Relaxed structures: amorphous SiO2/HfO2 with an oxide layer of 75% La and 25% Cs

Each slab has the added oxide between SiO2 below and HfO2 above. Learned potentials melted, quenched and relaxed it. DFT then relaxed only its middle, for up to 12 steps.

A slab (Cs2Hf24La6O106Si24), relaxed in r2SCAN:
162
Lattice="10.5 0 0 0 10.5 0 0 0 30" pbc="T T F"
O 6.88 1.986 5.447
O 9.453 3.037 5.437
O 0.9 5.006 5.541
O 8.8 5.603 5.662
O 7.811 8.13 5.683
O 8.746 0.333 5.82
O 3.539 5.602 5.839
O 6.226 5.941 5.941
Si 8.409 1.913 6.023
O 4.389 0.881 6.1
O 4.967 3.49 6.146
Si 9.922 4.499 6.057
O 1.839 7.519 6.051
Si 2.026 5.938 6.304
Si 7.684 6.596 6.284
Si 5.539 1.998 6.37
O 10.185 8.838 6.37
Si 8.664 9.329 6.431
O 2.057 10.131 6.352
Si 4.941 5.082 6.457
Si 1.22 8.806 6.794
Si 3.386 0.126 7.141
O 8.416 2.32 7.594
O 10.035 4.465 7.686
O 3.985 9.291 7.827
O 5.978 1.661 7.916
O 1.813 5.718 7.905
O 7.998 6.759 7.898
O 8.048 9.364 7.951
O 4.933 5.23 8.06
O 3.024 1.074 8.385
O 1.264 8.725 8.416
O 1.68 3.224 8.483
Si 0.859 4.606 8.6
O 5.887 7.891 8.61
Si 7.259 2.281 8.71
Si 7.469 8.053 8.75
Si 4.512 8.521 9.128
Si 2.813 2.421 9.269
O 6.798 3.687 9.385
Si 5.298 4.368 9.369
O 4.248 3.15 9.454
O 3.592 7.213 9.482
O 7.772 1.112 9.757
Si 0.714 8.869 9.96
O 10.064 10.093 10.015
O 0.466 4.622 10.176
O 7.817 8.698 10.215
Si 8.466 10.239 10.402
O 4.569 9.414 10.482
O 5.2 5.414 10.617
O 0.172 7.578 10.701
O 2.174 2.556 10.792
Si 3.807 6.286 10.801
O 2.014 9.382 10.854
O 2.74 5.146 11.101
Si 1.557 4.044 11.279
Si 3.426 9.039 11.617
O 8.282 0.086 11.977
O 3.711 7.407 11.97
Cs 0.827 0.844 12.711
O 1.002 4.005 12.753
Cs 7.148 3.8 12.887
La 10.456 6.973 12.967
O 3.472 9.632 13.068
O 8.331 6.413 13.234
O 6.96 8.749 13.37
Si 8.195 9.819 13.432
O 9.629 9.117 13.689
O 5.779 6.495 14.04
Si 7.206 7.237 14.049
O 2.115 6.352 14.304
O 2.984 1.643 14.427
O 7.918 0.464 14.572
La 4.152 7.967 14.644
La 2.194 3.68 14.953
O 5.874 3.483 15.581
O 10.371 6.647 15.57
O 7.587 7.628 15.577
Si 2.996 0.734 15.762
O 0.18 2.939 15.757
Si 1.455 6.539 15.784
O 4.3 10.255 15.806
La 6.109 1.305 16.042
O 1.624 10.36 15.987
La 9.808 0.58 16.128
O 8.256 5.07 16.43
O 2.362 7.771 16.401
O 4.612 5.962 16.73
O 1.82 5.275 16.754
O 3.011 1.906 16.937
Hf 6.273 4.877 16.901
O 8.481 2.219 17.149
Hf 8.824 7.132 17.084
O 9.99 8.832 17.074
Hf 9.75 3.981 17.277
Hf 1.444 9.088 17.742
O 6.502 0.591 18.198
Hf 3.254 6.21 18.194
O 7.095 6.652 18.215
O 9.954 5.977 18.319
O 6.059 3.559 18.441
O 0.386 0.259 18.514
O 0.774 3.145 18.506
O 2.879 10.183 18.614
Hf 2.12 1.591 18.815
O 1.651 7.35 18.805
Hf 7.535 2.12 19.057
O 4.47 7.544 19.121
O 8.773 3.805 19.169
O 3.587 4.753 19.394
O 9.189 8.424 19.741
O 3.722 1.965 19.88
Hf 6.148 6.985 19.925
La 4.926 10.296 19.873
Hf 0.112 6.982 20.076
O 8.997 1.439 20.236
Hf 4.932 3.556 20.239
Hf 10.324 3.283 20.298
Hf 10.019 10.166 20.294
O 6.262 1.907 20.645
O 1.07 1.652 20.689
O 0.696 5.116 20.706
O 6.217 5.142 20.733
O 6.465 8.736 20.719
O 0.992 8.804 20.741
O 5.048 3.442 22.359
O 10.297 3.437 22.351
O 5.048 6.942 22.358
O 10.296 6.941 22.351
O 5.049 10.445 22.358
O 10.298 10.442 22.355
O 2.328 3.444 22.546
O 2.329 10.441 22.549
O 7.577 3.444 22.552
O 2.327 6.942 22.551
O 7.577 6.946 22.558
O 7.578 10.447 22.553
Hf 1.213 1.692 22.832
Hf 6.463 1.695 22.842
Hf 1.215 5.19 22.833
Hf 6.465 5.194 22.843
Hf 1.215 8.692 22.834
Hf 6.466 8.696 22.841
Hf 3.799 3.442 23.942
Hf 9.053 3.442 23.939
Hf 3.801 6.941 23.943
Hf 9.055 6.942 23.942
Hf 3.801 10.442 23.941
Hf 9.052 10.444 23.941
O 5.098 1.692 24.318
O 10.351 1.693 24.311
O 5.099 5.193 24.317
O 10.351 5.19 24.308
O 5.099 8.691 24.314
O 10.351 8.687 24.31
O 2.656 1.694 24.358
O 7.907 1.695 24.366
O 2.656 5.192 24.363
O 7.909 5.193 24.369
O 2.657 8.693 24.364
O 7.909 8.698 24.368

A slab (Cs2Hf24La6O106Si24), relaxed in r2SCAN:
162
Lattice="10.5 0 0 0 10.5 0 0 0 30" pbc="T T F"
O 8.882 0.385 5.065
O 0.942 1.291 5.159
O 3.593 0.827 5.292
O 0.524 9.231 5.288
O 6.196 0.616 5.378
O 0.556 6.672 5.52
Si 10.387 0.167 5.645
O 2.601 3.229 5.801
Si 7.65 1.052 5.911
Si 2.325 1.642 5.901
O 7.774 2.646 5.858
O 9.667 4.363 6.016
O 2.803 8.039 6.024
Si 1.197 8.036 6.14
O 5.389 7.23 6.207
Si 4.857 0.524 6.276
O 7.023 5.058 6.281
Si 8.195 3.984 6.637
O 4.294 5.002 6.612
Si 0.125 5.529 6.586
Si 5.708 5.776 6.869
Si 4.173 8.086 6.885
Si 2.924 4.26 7.016
O 4.696 9.592 6.977
O 1.544 5.079 7.246
O 10.269 0.291 7.256
O 7.701 0.554 7.463
O 2.305 1.253 7.504
O 4.858 1.587 7.534
O 9.619 6.216 7.68
O 0.794 8.129 7.738
O 8.339 3.732 8.234
O 8.791 8.791 8.16
Si 8.999 10.402 8.166
Si 3.509 1.893 8.411
O 3.242 3.494 8.421
O 3.883 7.493 8.379
Si 9.894 7.629 8.416
O 5.988 5.991 8.457
Si 5.027 6.961 9.386
O 9.284 0.515 9.632
O 3.646 1.08 9.785
Si 8.665 3.842 9.804
O 5.766 8.3 9.94
O 9.805 7.27 10.018
O 10.209 3.712 10.284
O 8.056 5.262 10.36
O 7.86 2.568 10.452
O 4.362 6.062 10.524
O 1.89 5.048 10.789
Si 8.418 1.053 10.899
Si 2.546 0.903 11.001
O 1.96 2.41 10.994
Si 8.717 6.611 11.046
O 1.477 10.256 11.033
O 7.21 10.418 10.96
Si 1.057 3.733 11.241
Si 6.556 8.942 11.197
Cs 5.262 3.237 11.333
O 7.672 7.782 11.509
Si 3.071 5.913 11.552
O 2.534 7.34 11.988
O 3.53 0.592 12.306
O 9.08 1.355 12.317
O 9.312 5.944 12.411
O 5.524 9.211 12.434
O 3.624 4.998 12.742
O 0.72 3.679 12.819
La 1.633 9.038 12.99
Si 4.597 10.287 13.263
O 10.123 8.2 13.409
La 9.067 3.379 13.656
O 5.578 0.965 13.804
Si 9.631 6.75 13.846
O 3.741 9.516 14.387
Cs 8.091 10.053 14.369
O 6.706 3.23 14.649
La 2.599 4.212 14.563
O 0.088 5.749 14.678
O 8.241 6.823 14.665
Si 5.583 2.094 15.004
O 4.096 2.579 15.36
O 9.144 2.612 15.748
O 2.862 6.165 15.741
O 1.088 8.111 15.969
O 6.226 1.486 16.374
O 1.032 4.011 16.419
La 3.675 8.289 16.531
O 0.308 0.576 16.597
Hf 0.975 6.082 16.634
Hf 7.832 6.942 16.61
O 6.083 7.971 16.569
O 6.984 5.138 16.844
Hf 7.42 3.189 16.858
O 8.568 8.922 16.881
Hf 0.111 9.254 17.235
Hf 0.161 2.454 17.294
O 9.737 6.702 17.729
O 5.012 9.909 18.026
O 9.018 3.664 18.056
La 4.391 1.615 18.193
Hf 6.894 9.352 18.156
O 2.071 2.185 18.3
O 2.11 5.98 18.266
O 1.987 9.159 18.257
O 7.948 0.529 18.418
O 6.07 3.278 18.424
O 7.268 7.34 18.696
La 5.67 5.394 18.962
O 10.266 1.96 19.33
O 10.063 9.128 19.252
Hf 9.006 7.391 19.86
Hf 9.12 0.382 20.037
Hf 9.212 3.723 20.071
O 3.609 4.157 20.119
O 3.372 0.674 20.209
Hf 2.059 5.613 20.165
Hf 1.681 8.914 20.185
Hf 1.708 1.956 20.257
O 8.025 5.475 20.263
O 3.3 7.402 20.264
O 7.736 9.176 20.303
O 0.716 4.033 20.416
O 0.592 7.135 20.419
O 7.994 2.174 20.523
O 0.787 0.22 20.745
O 5.394 5.717 21.391
O 5.297 2.182 21.529
O 5.274 9.198 21.549
O 8.707 7.41 21.953
O 8.709 0.323 22.051
Hf 4.298 0.434 22.056
O 2.773 2.304 22.1
Hf 4.313 3.916 22.086
O 8.717 3.959 22.083
Hf 4.282 7.48 22.092
O 2.785 9.162 22.091
O 2.894 5.667 22.159
Hf 7.224 2.181 22.394
Hf 7.223 5.684 22.393
Hf 7.223 9.182 22.397
O 6.333 0.431 23.019
O 0.309 2.172 23.05
O 6.335 3.932 23.012
O 6.333 7.431 23.02
O 0.308 5.677 23.053
O 0.307 9.175 23.061
Hf 9.745 0.429 23.766
Hf 9.747 3.93 23.753
Hf 9.745 7.43 23.762
O 3.386 0.428 23.939
O 3.388 3.932 23.938
O 3.39 7.43 23.95
Hf 2.059 2.177 23.986
Hf 2.06 5.678 23.988
Hf 2.06 9.175 23.992
O 8.531 2.179 24.113
O 8.529 5.674 24.109
O 8.529 9.176 24.119
O 1.02 0.43 24.835
O 1.02 3.925 24.826
O 1.019 7.424 24.834

A slab (Cs2Hf24La6O106Si24), relaxed in r2SCAN:
162
Lattice="10.5 0 0 0 10.5 0 0 0 30" pbc="T T F"
O 8.595 2.858 5.326
O 0.786 3.398 5.502
O 10.207 0.818 5.591
O 5.875 2.416 5.648
O 2.65 5.409 5.665
O 3.262 2.797 5.801
Si 10.053 2.413 5.929
O 3.583 8.041 5.875
O 1.741 9.798 5.867
O 4.184 0.282 6.087
Si 7.246 3.088 6.228
Si 2.167 3.931 6.206
Si 4.482 1.883 6.332
O 9.866 8.601 6.285
O 5.073 6.066 6.439
Si 0.245 10.005 6.401
O 7.181 4.684 6.51
Si 3.532 6.531 6.479
O 7.477 7.368 6.476
Si 3.209 9.513 6.462
Si 6.567 6.095 7.013
Si 8.673 8.107 7.309
O 10.048 2.59 7.539
O 7.49 2.323 7.637
O 2.063 4.099 7.84
O 4.572 2.184 7.921
O 2.935 6.519 7.999
O 0.291 10.341 7.991
O 3.147 9.309 8.064
O 8.343 9.506 8.103
Si 8.811 2.454 8.559
O 6.499 6.269 8.634
O 8.938 7.068 8.578
Si 2.335 5.307 8.911
Si 9.527 10.202 9.001
Si 3.867 1.98 9.443
O 8.843 3.841 9.358
O 9.022 1.157 9.497
O 2.966 0.667 9.607
Si 7.646 6.852 9.615
Si 3.341 9.604 9.62
O 0.943 5.572 9.668
O 2.759 3.007 10.143
O 3.536 5.291 10.067
O 10.058 9.315 10.232
O 4.863 9.435 10.191
O 7.219 8.259 10.274
O 2.261 8.767 10.507
O 4.996 1.914 10.615
O 7.799 5.726 10.784
Si 8.554 4.279 10.871
Si 6.274 9.338 11.044
Si 3.123 4.203 11.202
Si 0.737 8.8 11.218
O 7.059 0.253 11.312
Si 0.647 5.668 11.265
O 7.821 3.021 11.537
O 0.435 7.22 11.604
O 9.914 4.686 11.669
O 1.896 4.907 12.012
Si 4.665 2.007 12.245
Si 7.489 1.547 12.287
O 4.088 3.586 12.338
O 5.879 8.658 12.446
O 0.901 9.678 12.52
O 3.731 0.944 12.975
O 6.091 2.037 13.008
O 8.662 1.28 13.303
Cs 0.967 2.283 13.484
La 2.864 9.097 13.565
Cs 6.301 5.002 13.951
Si 6.324 8.647 14.051
O 7.57 7.713 14.437
O 1.707 7.392 14.548
O 6.504 10.184 14.488
O 4.902 7.927 14.557
O 3.121 5.412 15.536
La 8.684 0.645 15.602
La 4.766 0.679 15.825
Si 1.857 6.447 15.807
O 2.911 9.775 15.767
O 10.25 2.311 16.213
O 5.328 2.931 16.196
O 9.837 9.26 16.162
La 8.836 7.283 16.341
O 0.474 5.889 16.431
Hf 4.564 7.543 16.54
O 2.602 2.353 16.601
O 5.669 9.137 16.747
Hf 3.745 3.964 16.773
O 5.858 6.128 16.777
O 2.488 7.247 17.173
O 7.284 0.554 17.495
La 1.256 9.487 17.499
Hf 0.878 2.664 17.754
O 2.264 4.386 18.186
O 4.805 0.616 18.429
O 10.316 7.643 18.433
O 7.553 7.758 18.39
O 0.206 0.89 18.473
La 6.41 2.536 18.462
O 10.262 4.259 18.506
O 4.787 4.401 18.527
O 7.587 4.529 18.489
O 4.909 7.731 18.623
Hf 6.326 9.565 18.636
Hf 0.939 5.922 18.689
Hf 6.365 6.062 18.919
O 2.578 2.346 19.647
O 2.672 9.491 19.609
O 7.986 9.776 19.844
O 8.067 2.362 19.978
O 2.547 6.165 19.967
Hf 9.018 7.913 20.036
Hf 3.709 0.759 20.085
Hf 9.447 0.828 20.104
Hf 3.542 4.145 20.07
Hf 8.966 4.256 20.071
Hf 3.688 7.827 20.177
O 7.876 6.159 20.342
O 4.969 2.551 20.528
O 10.405 5.985 20.474
O 5.164 9.524 20.521
O 10.431 2.594 20.619
O 5.083 6.018 20.558
O 10.368 9.486 20.59
O 3.959 0.785 22.188
O 9.209 0.791 22.182
O 3.955 4.288 22.186
O 9.204 4.29 22.183
O 3.958 7.788 22.189
O 9.207 7.782 22.186
O 1.235 0.783 22.384
O 6.486 0.785 22.375
O 1.233 4.285 22.389
O 6.482 4.285 22.376
O 1.234 7.779 22.387
O 6.484 7.785 22.377
Hf 0.12 2.534 22.67
Hf 5.369 2.534 22.667
Hf 0.118 6.032 22.676
Hf 5.368 6.035 22.666
Hf 0.122 9.532 22.669
Hf 5.368 9.535 22.67
Hf 2.706 0.782 23.773
Hf 7.956 0.785 23.765
Hf 2.707 4.282 23.774
Hf 7.953 4.284 23.767
Hf 2.706 7.781 23.776
Hf 7.953 7.783 23.768
O 3.999 2.534 24.14
O 9.247 2.537 24.138
O 4.002 6.035 24.142
O 9.247 6.034 24.147
O 3.999 9.537 24.145
O 9.247 9.537 24.136
O 1.557 2.533 24.2
O 6.806 2.535 24.193
O 1.559 6.032 24.206
O 6.806 6.035 24.191
O 1.557 9.531 24.199
O 6.807 9.535 24.194

A slab (Cs2Hf24La6O106Si24), relaxed in r2SCAN:
162
Lattice="10.5 0 0 0 10.5 0 0 0 30" pbc="T T F"
O 2.804 2.815 5.429
O 8.186 3.61 5.411
O 4.209 0.537 5.64
O 5.684 2.677 5.577
O 9.304 6.249 5.667
O 7.726 0.898 5.795
O 0.268 4.088 5.75
O 0.856 7.983 5.852
Si 4.201 2.12 6.002
Si 7.235 2.443 6.085
Si 9.264 4.665 6.084
O 8.827 8.846 6.093
O 6.186 9.282 6.073
O 3.549 8.567 6.16
Si 1.425 3.113 6.321
Si 9.853 7.605 6.403
Si 4.667 9.713 6.461
Si 7.643 9.903 6.486
O 0.707 1.694 6.715
Si 2.077 8.446 6.835
O 1.689 9.894 7.44
O 4.124 2.274 7.608
O 8.797 4.752 7.638
O 7.365 2.613 7.707
O 1.978 3.761 7.706
Si 0.971 0.713 7.998
O 10.065 7.369 8.03
O 4.688 10.034 8.05
O 2.145 7.383 8.068
O 7.71 10.076 8.097
Si 2.926 2.761 8.575
Si 7.881 3.848 8.625
O 10.11 0.345 8.76
O 1.993 1.491 9.005
Si 0.854 7.152 9.033
O 6.667 4.861 9.104
O 5.336 7.31 9.159
Si 4.832 8.905 9.33
O 0.846 5.65 9.598
O 8.922 3.284 9.674
Si 7.425 10.257 9.684
O 3.438 3.341 9.952
Si 5.949 6.024 10.024
O 3.427 9.013 10.141
O 6.152 9.381 10.149
O 7.048 1.225 10.272
O 0.943 8.129 10.296
Si 10.068 0.251 10.425
O 8.757 9.79 10.548
O 4.602 5.496 10.8
O 1.075 10.415 11.004
Si 2.06 9.014 11.078
Si 9.421 3.14 11.175
O 5.757 3.23 11.224
Si 4.308 3.944 11.181
Si 0.511 5.457 11.178
O 7.006 6.295 11.241
O 9.737 1.558 11.368
O 0.375 3.827 11.438
O 9.538 6.101 11.395
Si 6.09 1.674 11.537
O 4.721 0.847 11.632
O 8.353 3.934 12.103
O 1.573 6.125 12.109
Si 8.201 5.614 12.175
La 2.76 1.323 12.509
O 3.473 3.706 12.524
O 2.476 9.013 12.606
O 6.889 1.532 12.941
Cs 6.267 8.823 13.155
La 3.175 6.031 13.623
O 8.15 6.041 13.697
O 5.279 6.191 14.083
Si 6.57 1.874 14.544
O 2.296 0.906 14.625
Cs 10.003 3.177 14.713
O 4.979 1.761 14.845
O 7.137 3.315 14.952
O 7.432 0.661 15.283
O 2.214 4.535 15.366
La 6.701 5.515 15.493
O 2.693 7.447 15.795
La 1.46 9.645 15.76
La 3.306 2.492 16.209
O 6.494 8.471 16.177
Hf 7.817 9.846 16.693
O 0.93 1.281 16.823
O 4.479 4.894 16.807
O 9.707 9.01 16.793
Hf 2.621 5.779 16.855
La 4.861 8.627 17.809
O 4.464 0.557 18.016
O 8.515 0.838 17.985
O 1.767 4.043 18.142
O 6.838 4.002 18.137
O 1.93 9.34 18.112
O 1.155 6.65 18.223
Hf 10.362 1.569 18.391
O 9.486 3.403 18.407
O 3.709 6.606 18.469
O 9.156 6.605 18.5
Hf 10.363 8.306 18.623
O 6.907 9.542 18.556
O 6.263 6.83 18.697
O 4.277 3.036 18.795
Hf 5.224 5.051 18.799
Hf 10.48 5.042 18.919
Si 4.863 1.534 19.224
O 10.289 10.22 19.383
O 1.424 1.647 19.757
O 6.402 1.587 19.783
Hf 7.722 3.327 19.793
Hf 8.091 10.449 19.871
Hf 2.521 3.362 19.969
Hf 7.731 6.592 19.985
Hf 2.478 6.818 20.047
Hf 2.015 10.072 20.011
O 8.729 8.453 20.321
O 6.525 4.914 20.437
O 1.252 5.02 20.428
O 3.799 5.034 20.439
O 9.044 4.974 20.432
O 1.042 8.264 20.35
O 3.607 8.604 20.364
O 3.809 1.312 20.47
O 8.987 1.703 20.458
O 2.573 3.256 22.101
O 7.823 3.264 22.104
O 2.578 6.762 22.1
O 7.826 6.76 22.106
O 2.576 10.267 22.105
O 7.827 10.261 22.105
O 5.101 3.259 22.298
O 10.351 3.261 22.301
O 5.104 6.762 22.302
O 10.354 6.76 22.294
O 5.106 10.261 22.296
O 10.353 10.26 22.302
Hf 3.987 1.509 22.588
Hf 9.239 1.51 22.589
Hf 3.991 5.01 22.584
Hf 9.238 5.011 22.589
Hf 3.992 8.512 22.586
Hf 9.24 8.509 22.589
Hf 1.325 3.259 23.688
Hf 6.572 3.259 23.689
Hf 1.326 6.759 23.684
Hf 6.576 6.76 23.692
Hf 1.325 10.26 23.69
Hf 6.575 10.26 23.688
O 0.177 1.511 24.116
O 2.618 1.512 24.064
O 5.426 1.51 24.115
O 7.867 1.513 24.059
O 0.179 5.013 24.114
O 2.62 5.009 24.054
O 5.427 5.01 24.113
O 7.869 5.012 24.064
O 0.179 8.508 24.115
O 2.62 8.512 24.056
O 5.428 8.514 24.116
O 7.87 8.51 24.062

A slab (Cs2Hf24La6O106Si24), relaxed in r2SCAN:
162
Lattice="10.5 0 0 0 10.5 0 0 0 30" pbc="T T F"
O 7.322 1.73 5.379
O 6.641 9.567 5.459
O 9.236 10.458 5.488
O 7.495 7.1 5.645
O 0.609 8.67 5.604
O 7.77 4.581 5.697
O 1.306 0.767 5.848
Si 7.697 0.242 5.931
O 10.034 6.24 5.91
O 4.83 7.526 6.047
O 2.22 6.694 6.104
Si 0.179 10.134 6.142
Si 6.352 8.117 6.191
O 3.028 2.708 6.318
Si 7.357 3.101 6.286
Si 8.454 5.959 6.287
O 4.219 4.967 6.407
Si 0.727 7.261 6.405
Si 3.73 6.478 6.671
O 5.844 3.1 6.903
Si 1.938 1.7 7.02
Si 4.263 3.494 7.074
O 8.655 2.882 7.214
O 7.672 0.173 7.565
O 0.671 2.4 7.821
O 6.643 8.289 7.774
O 0.143 10.117 7.773
O 8.443 6.073 7.92
O 0.541 7.594 8.005
O 2.887 0.908 8.106
O 3.634 6.554 8.269
Si 9.725 2.888 8.402
Si 7.491 9.409 8.574
O 3.903 3.24 8.666
Si 0.024 8.908 8.853
O 10.012 4.357 9.036
O 8.922 8.831 9.069
Si 3.628 1.757 9.292
Si 8.764 5.392 9.348
O 9.289 2.026 9.701
O 7.349 4.63 9.779
O 4.904 0.992 9.865
Si 3.677 6.317 9.858
O 6.735 9.766 9.937
O 0.873 9.144 10.164
O 5.234 6.173 10.326
O 2.895 5.006 10.447
O 9.173 6.429 10.498
O 2.794 2.26 10.613
O 3.007 7.585 10.561
Si 6.113 0.456 10.805
Si 6.142 4.925 10.842
O 7.205 1.589 11.146
O 5.066 3.715 11.131
Si 8.762 2.058 11.246
Si 3.411 3.697 11.267
Si 1.74 8.302 11.274
O 0.771 7.156 11.908
O 8.721 3.498 12.014
Si 9.634 7.004 11.974
O 9.67 1.092 12.144
O 5.67 10.4 12.241
O 6.822 5.292 12.266
O 2.304 9.358 12.285
O 8.927 8.347 12.427
La 1.593 0.943 12.714
O 2.944 3.569 12.773
Si 8.161 4.675 12.998
O 9.338 5.797 13.049
Cs 3.859 6.638 13.759
La 8.604 10.112 13.83
Si 5.252 10.292 13.823
O 3.752 0.295 13.989
O 5.8 8.776 14.2
O 0.349 10.191 14.242
O 7.768 4.264 14.496
O 6.177 0.774 14.773
La 3.952 2.635 14.766
O 1.688 2.043 14.98
O 4.81 4.456 15.647
Si 6.43 8.303 15.701
O 6.35 6.717 15.827
O 7.964 8.842 15.79
Hf 0.731 0.576 15.92
Cs 0.618 5.647 15.999
Hf 6.682 4.676 16.143
O 9.334 0.88 16.226
O 5.529 9.253 16.692
O 6.882 2.635 16.817
O 4.19 1.717 16.905
O 1.352 9.544 16.933
Hf 6.064 0.81 16.958
O 8.021 5.03 17.63
O 2.768 6.715 17.652
La 9.205 9.252 17.911
La 3.359 9.004 17.988
La 8.869 2.43 18.184
O 7.444 0.342 18.487
O 5.114 4.134 18.738
O 10.411 7.306 18.677
O 5.036 0.57 18.818
O 10.257 0.618 18.769
Hf 3.868 2.315 18.831
O 10.244 4.309 18.803
Hf 3.664 5.709 19.042
O 4.891 7.364 18.96
O 2.537 3.845 19.105
Hf 8.938 5.961 19.14
O 7.81 7.751 19.148
O 2.417 1.14 19.282
O 2.154 9.109 20.018
O 7.467 2.46 20.146
Hf 0.915 0.427 20.331
Hf 6.345 0.661 20.282
Hf 0.969 4.184 20.349
Hf 6.245 7.424 20.344
Hf 6.238 4.029 20.433
O 2.204 5.993 20.417
Hf 0.948 7.614 20.402
O 7.479 5.576 20.456
O 4.939 2.263 20.772
O 5.647 9.316 20.831
O 0.169 2.339 20.856
O 4.959 5.717 20.898
O 10.183 5.811 20.895
O 10.209 9.252 20.89
O 0.985 0.54 22.528
O 6.234 0.54 22.517
O 0.983 4.038 22.524
O 6.232 4.043 22.517
O 0.985 7.543 22.523
O 6.233 7.539 22.515
O 3.706 0.543 22.71
O 8.959 0.541 22.717
O 3.702 4.041 22.709
O 8.957 4.042 22.717
O 3.707 7.541 22.717
O 8.956 7.544 22.712
Hf 4.822 2.293 22.997
Hf 10.074 2.292 23.009
Hf 4.82 5.79 22.999
Hf 10.07 5.794 23.003
Hf 4.823 9.293 22.997
Hf 10.075 9.291 23.008
Hf 2.241 0.54 24.108
Hf 7.486 0.539 24.103
Hf 2.236 4.039 24.107
Hf 7.484 4.041 24.104
Hf 2.236 7.541 24.108
Hf 7.483 7.54 24.102
O 0.942 2.292 24.485
O 3.386 2.291 24.526
O 6.19 2.293 24.47
O 8.631 2.291 24.53
O 0.939 5.795 24.475
O 3.381 5.787 24.527
O 6.186 5.792 24.474
O 8.629 5.793 24.526
O 0.944 9.29 24.483
O 3.387 9.294 24.526
O 6.191 9.292 24.471
O 8.632 9.289 24.53

A slab (Cs2Hf24La6O106Si24), relaxed in r2SCAN:
162
Lattice="10.5 0 0 0 10.5 0 0 0 30" pbc="T T F"
O 2.17 0.05 5.493
O 4.675 0.869 5.519
O 9.89 1.242 5.453
O 7.197 1.579 5.696
O 4.207 8.718 5.855
O 5.341 3.475 5.974
Si 0.76 0.581 6.146
Si 3.661 10.243 6.123
Si 5.706 1.906 6.238
O 4.379 6.017 6.232
O 2.787 3.875 6.335
Si 8.631 1.666 6.446
Si 4.265 4.461 6.688
Si 4.683 7.5 6.845
O 0.191 9.733 6.853
O 8.65 3.185 7.035
O 0.354 4.46 7.003
O 1.183 1.843 7.071
O 6.298 7.531 7.107
Si 1.56 3.396 7.283
O 8.454 5.859 7.41
Si 9.352 4.511 7.639
O 8.646 0.603 7.688
O 3.704 10.429 7.748
O 5.608 1.663 7.855
Si 7.62 7.162 7.994
O 8.622 8.437 7.991
Si 9.533 9.768 7.995
O 3.813 7.754 8.201
O 4.452 4.374 8.312
Si 4.726 0.668 8.778
O 2.054 3.38 8.828
O 9.582 4.357 9.235
Si 3.611 3.388 9.379
O 7.124 6.729 9.445
O 10.056 10.078 9.534
O 3.946 1.807 9.603
Si 4.08 8.587 9.624
O 5.24 9.851 9.556
Cs 1.457 6.576 9.992
O 2.797 9.047 10.372
O 4.839 7.439 10.521
Si 9.275 4.479 10.801
Si 6.398 7.137 10.843
O 3.871 3.85 10.932
Si 9.857 0.138 11.084
O 7.95 3.606 11.145
O 8.443 1.027 11.162
O 9.271 6.014 11.191
O 7.099 8.409 11.529
O 0.624 1.094 11.623
O 0.09 3.856 11.563
O 5.852 2.076 11.672
Si 7.511 2.199 11.807
O 6.453 5.951 11.938
Si 4.381 2.743 12.073
O 9.858 9.447 12.134
O 3.221 1.582 12.244
La 8.831 7.567 12.692
Cs 4.573 9.453 12.719
Si 1.681 1.441 12.782
Si 0.428 4.182 13.115
O 7.752 2.259 13.408
O 1.125 5.596 13.4
O 4.458 3.465 13.53
O 1.38 2.885 13.562
O 9.515 4.211 13.93
La 5.761 5.425 13.949
O 1.719 0.329 14.012
Si 8.456 3.138 14.601
O 7.423 6.915 14.659
O 3.653 6.963 14.859
O 9.678 8.13 15.237
O 7.324 4.054 15.305
La 1.322 6.867 15.311
O 3.944 0.348 15.448
Si 2.323 0.114 15.545
O 9.334 2.129 15.477
O 7.493 9.397 15.605
La 3.269 3.276 15.747
Si 8.134 7.873 15.716
O 1.756 9.217 16.14
La 9.589 0.128 16.196
Hf 5.684 10.193 16.248
O 1.767 1.372 16.435
O 1.801 4.835 16.39
O 4.918 5.396 16.385
Si 4.297 6.928 16.369
O 5.327 8.183 16.476
O 6.722 1.266 16.582
O 8.105 7.349 17.255
O 3.122 7.105 17.521
La 7.078 4.864 17.594
O 8.344 2.971 18.213
O 3.015 3.148 18.153
O 5.671 3.065 18.323
O 0.645 6.751 18.254
O 5.688 10.108 18.302
O 8.26 10.217 18.287
O 0.425 10.254 18.293
O 0.51 3.192 18.44
Hf 1.69 4.85 18.419
O 3.002 10.289 18.361
Hf 1.869 8.585 18.494
Hf 7.045 1.514 18.613
O 5.933 6.758 18.579
Hf 1.807 1.484 18.662
Hf 7.016 8.455 18.681
O 8.656 5.165 19.54
O 3.264 5.127 19.659
Hf 4.433 3.283 19.832
Hf 9.551 3.257 19.822
Hf 9.868 6.686 19.893
O 3.301 8.35 19.914
O 8.568 8.292 19.934
Hf 4.363 10.245 19.919
Hf 9.635 10.232 19.889
Hf 4.551 6.656 19.95
O 3.26 1.533 20.117
O 8.517 1.445 20.165
O 0.547 1.387 20.312
O 5.777 1.385 20.309
O 0.59 4.986 20.32
O 0.624 8.521 20.259
O 5.673 4.904 20.421
O 5.817 8.567 20.381
O 4.649 3.204 21.999
O 9.9 3.197 21.995
O 4.642 6.713 22.003
O 9.894 6.707 21.996
O 4.64 10.211 22
O 9.89 10.208 21.993
O 1.927 3.205 22.187
O 7.177 3.206 22.187
O 1.92 6.707 22.194
O 7.169 6.708 22.197
O 1.918 10.208 22.194
O 7.168 10.207 22.195
Hf 0.806 1.457 22.479
Hf 6.055 1.458 22.482
Hf 0.811 4.953 22.478
Hf 6.06 4.955 22.484
Hf 0.805 8.458 22.48
Hf 6.053 8.459 22.488
Hf 3.393 3.205 23.581
Hf 8.644 3.202 23.578
Hf 3.391 6.707 23.585
Hf 8.643 6.705 23.581
Hf 3.389 10.209 23.584
Hf 8.641 10.206 23.58
O 9.938 4.952 23.946
O 2.241 1.461 24.009
O 4.684 1.458 23.957
O 7.494 1.459 24.008
O 9.934 1.452 23.953
O 2.247 4.955 24.008
O 4.687 4.956 23.953
O 7.499 4.953 24.008
O 2.241 8.458 24.007
O 4.682 8.463 23.96
O 7.494 8.456 24.011
O 9.934 8.457 23.951
